Relaxed structures from a DFT study of the aqueous cleavage of the Si-Si bond of SiH2(OH)-SiH2BH3⁻ (a cluster model of boron-doped silicon) by F⁻; 3 further explicit waters

They can include metastable forms and fragments. Learned potentials proposed many of the starting structures.

The reactants' complex (1 B, 1 F, 14 H, 4 O and 2 Si atoms, charge -2, singlet), relaxed in B3LYP-D4 in a continuum of water:
22
pbc="F F F"
B -0.948 -1.51 1.534
Si 0.435 -1.936 0.122
Si 2.064 -0.346 -0.483
O 1.499 1.011 -1.279
F -0.072 2.546 -0.02
O -2.16 1.19 -0.781
O 0.168 1.545 2.398
O -0.646 0.469 -3.042
H -0.371 -1.141 2.564
H -1.721 -0.626 1.152
H -1.591 -2.538 1.772
H 1.338 -3.084 0.507
H -0.115 -2.394 -1.203
H 2.852 0.086 0.715
H 3.062 -0.93 -1.429
H 0.893 1.637 -0.765
H -1.397 1.758 -0.479
H -2.125 0.428 -0.174
H -0.136 0.622 2.315
H 0.068 1.928 1.487
H 0.204 0.622 -2.577
H -1.3 0.662 -2.333

The products' complex (1 B, 1 F, 14 H, 4 O and 2 Si atoms, charge -2, singlet), relaxed in B3LYP-D4 in a continuum of water:
22
pbc="F F F"
B 0.099 -0.743 -1.941
Si 0.25 -1.417 -3.831
Si -0.22 1.404 3.674
O -0.192 0.838 2.195
F 1.263 1.286 4.387
O 1.645 -0.837 1.152
O -1.952 -0.686 0.854
O 0.066 2.207 -0.098
H -1.064 -0.377 -1.742
H 0.876 0.208 -1.801
H 0.399 -1.658 -1.167
H -0.639 -2.581 -4.175
H 1.614 -1.905 -4.236
H -0.525 2.857 3.767
H -1.101 0.645 4.603
H -1.544 -0.695 -0.031
H 0.991 -0.223 1.58
H 0.206 1.477 -0.729
H -1.332 -0.129 1.396
H 1.266 -1 0.268
H -0.08 -0.415 -4.903
H -0.027 1.744 0.779

An intermediate (1 B, 1 F, 14 H, 4 O and 2 Si atoms, charge -2, singlet), relaxed in B3LYP-D4 in a continuum of water:
22
pbc="F F F"
B 0.565 1.28 -1.815
Si 0.905 -0.345 -0.641
Si -0.062 -0.302 1.509
O 1.182 0.684 2.336
F -1.681 -1.327 0.734
O -2.701 -0.086 -1.366
O 1.229 3.149 1.17
O -1.136 -3.793 0.018
H -0.636 1.582 -1.832
H 0.948 1.041 -2.967
H 1.206 2.246 -1.377
H 2.376 -0.55 -0.366
H 0.519 -1.651 -1.283
H -1.122 0.689 1.835
H 0.009 -1.486 2.413
H 2.075 0.311 2.283
H -1.964 0.502 -1.617
H -2.355 -0.565 -0.571
H 1.161 2.901 0.23
H 1.238 2.274 1.637
H -1.341 -2.861 0.291
H -0.415 -3.691 -0.622

An intermediate (1 B, 1 F, 14 H, 4 O and 2 Si atoms, charge -2, singlet), relaxed in B3LYP-D4 in a continuum of water:
22
pbc="F F F"
B -0.099 -3.08 0.515
Si 0.242 -1.641 -0.929
Si -0.536 0.495 2.446
O 0.592 0.628 1.293
F -0.131 -0.671 3.516
O 0.095 3.347 -0.923
O 1.782 1.324 -1.691
O -1.784 1.24 -1.19
H -0.208 -4.243 0.078
H -1.149 -2.785 1.118
H 0.835 -3.054 1.341
H -0.865 -1.78 -1.982
H 1.398 -2.115 -1.819
H -1.859 0.098 1.926
H -0.577 1.739 3.241
H 0.496 0.015 0.444
H 0.769 2.673 -1.19
H 0.265 3.507 0.018
H 1.276 0.509 -1.396
H 1.825 1.246 -2.657
H -1.134 0.506 -1.094
H -1.232 2.042 -1.064

A reactant or product on its own (1 B, 8 H, 1 O and 2 Si atoms, charge -1, singlet), relaxed in B3LYP-D4 in a continuum of water:
12
pbc="F F F"
B 1.819 0.455 -0.061
Si -0.033 0.964 0.572
Si -1.61 -0.534 -0.311
O -1.011 -2.109 -0.207
H 2.673 1.171 0.474
H 1.856 0.582 -1.291
H 2.007 -0.731 0.244
H -0.547 2.323 0.18
H -0.265 0.93 2.059
H -1.901 -0.24 -1.75
H -2.943 -0.623 0.352
H -0.045 -2.188 -0.261
